Relaxed surfaces of La3Se4 (I-43d)

Miller indices refer to the conventional cell with roughly a = 9.1 Å. A slab's termination, or an adsorbate's site, needn't be the most stable one. Unless it was free, the lattice is the bulk crystal's, which may come from another functional.

A (211) slab (12 La and 16 Se atoms), relaxed in RPBE with the first 10 atoms held:
28
Lattice="7.961 0 0 0 13.0002 0 0 0 22.9432" pbc="T T F"
La 1.99 8.125 10.254
La 5.971 11.375 10.254
Se 3.586 0 11.37
Se 7.566 6.5 11.37
Se 4.913 8.784 11.573
Se 0.932 10.717 11.573
Se 2.51 3.25 12.131
Se 6.491 3.25 12.131
La 0.663 0.813 12.6
La 4.644 5.688 12.6
Se 2.689 1.808 7.939
Se 6.67 4.692 7.939
Se 7.844 9.571 8.45
Se 3.864 9.93 8.45
La 5.862 7.394 8.934
La 1.882 12.106 8.934
Se 7.378 0.867 9.549
La 4.894 2.864 9.532
La 0.914 3.636 9.532
Se 3.398 5.633 9.549
La 7.319 8.88 13.433
La 3.339 10.621 13.433
La 4.468 1.396 13.693
La 0.488 5.105 13.693
Se 2.195 7.648 13.679
Se 6.176 11.853 13.679
Se 6.242 6.564 14.973
Se 2.261 12.936 14.973

A (211) slab (12 La and 16 Se atoms), relaxed in RPBE with the first 16 atoms held:
28
Lattice="7.961 0 0 0 13.0002 0 0 0 22.9432" pbc="T T F"
Se 6.242 6.564 6.72
Se 2.261 12.936 6.72
La 4.468 1.396 8
La 0.488 5.105 8
Se 2.195 7.648 8.014
Se 6.176 11.853 8.014
La 7.319 8.88 8.26
La 3.339 10.621 8.26
La 0.663 0.813 9.093
La 4.644 5.688 9.093
Se 2.51 3.25 9.562
Se 6.491 3.25 9.562
Se 4.913 8.784 10.12
Se 0.932 10.717 10.12
Se 3.586 0 10.323
Se 7.566 6.5 10.323
La 2.026 8.224 11.391
La 6.006 11.277 11.391
Se 7.364 0.838 12.116
La 4.863 2.849 12.144
La 0.882 3.651 12.144
Se 3.384 5.662 12.116
La 5.866 7.37 12.764
La 1.886 12.13 12.764
Se 7.855 9.557 13.243
Se 3.875 9.944 13.243
Se 2.657 1.834 13.754
Se 6.637 4.666 13.754

A (211) slab with H added as an adsorbate (1 H, 12 La and 16 Se atoms), relaxed in RPBE with the first 16 atoms held:
29
Lattice="7.961 0 0 0 13.0002 0 0 0 22.9432" pbc="T T F"
Se 2.689 1.808 6.689
Se 6.67 4.692 6.689
Se 7.844 9.571 7.2
Se 3.864 9.93 7.2
La 5.862 7.394 7.684
La 1.882 12.106 7.684
Se 7.378 0.867 8.299
La 4.894 2.864 8.282
La 0.914 3.636 8.282
Se 3.398 5.633 8.299
La 1.99 8.125 9.004
La 5.971 11.375 9.004
Se 3.586 0 10.12
Se 7.566 6.5 10.12
Se 4.913 8.784 10.323
Se 0.932 10.717 10.323
Se 6.484 3.3 10.902
Se 2.57 3.316 11.342
La 4.588 5.81 11.311
La 0.525 0.744 11.607
La 7.318 8.851 12.167
La 3.307 10.6 12.167
Se 2.174 7.624 12.447
Se 6.148 11.674 12.362
La 4.722 1.325 12.545
La 0.401 5.104 12.508
H 6.959 1.498 13.207
Se 6.153 6.595 13.735
Se 2.395 12.892 13.78

A (211) slab with H added as an adsorbate (1 H, 12 La and 16 Se atoms), relaxed in RPBE with the first 16 atoms held:
29
Lattice="7.961 0 0 0 13.0002 0 0 0 22.9432" pbc="T T F"
Se 6.242 6.564 6.72
Se 2.261 12.936 6.72
La 4.468 1.396 8
La 0.488 5.105 8
Se 2.195 7.648 8.014
Se 6.176 11.853 8.014
La 7.319 8.88 8.26
La 3.339 10.621 8.26
La 0.663 0.813 9.093
La 4.644 5.688 9.093
Se 2.51 3.25 9.562
Se 6.491 3.25 9.562
Se 4.913 8.784 10.12
Se 0.932 10.717 10.12
Se 3.586 0 10.323
Se 7.566 6.5 10.323
La 1.995 8.263 11.441
La 6.004 11.27 11.679
Se 7.662 0.792 12.069
Se 3.397 5.703 12.053
La 0.976 3.77 12.155
La 5.025 2.342 12.262
La 5.867 7.272 12.779
La 2.279 12.27 12.894
H 4.693 12.915 12.896
Se 7.845 9.455 13.308
Se 3.883 9.773 13.351
Se 6.606 4.51 13.706
Se 2.648 2.042 13.895

A (211) slab (12 La and 16 Se atoms), relaxed in RPBE with the first 16 atoms held:
28
Lattice="7.961 0 0 0 13.0002 0 0 0 22.9432" pbc="T T F"
Se 2.689 1.808 6.689
Se 6.67 4.692 6.689
Se 7.844 9.571 7.2
Se 3.864 9.93 7.2
La 5.862 7.394 7.684
La 1.882 12.106 7.684
Se 7.378 0.867 8.299
La 4.894 2.864 8.282
La 0.914 3.636 8.282
Se 3.398 5.633 8.299
La 1.99 8.125 9.004
La 5.971 11.375 9.004
Se 3.586 0 10.12
Se 7.566 6.5 10.12
Se 4.913 8.784 10.323
Se 0.932 10.717 10.323
Se 6.5 3.171 11.227
Se 2.519 3.332 11.233
La 0.656 0.705 11.323
La 4.63 5.796 11.324
La 7.303 8.929 12.185
La 3.324 10.572 12.186
La 4.432 1.315 12.523
La 0.447 5.187 12.525
Se 2.183 7.672 12.467
Se 6.165 11.83 12.467
Se 6.179 6.659 13.747
Se 2.204 12.844 13.747
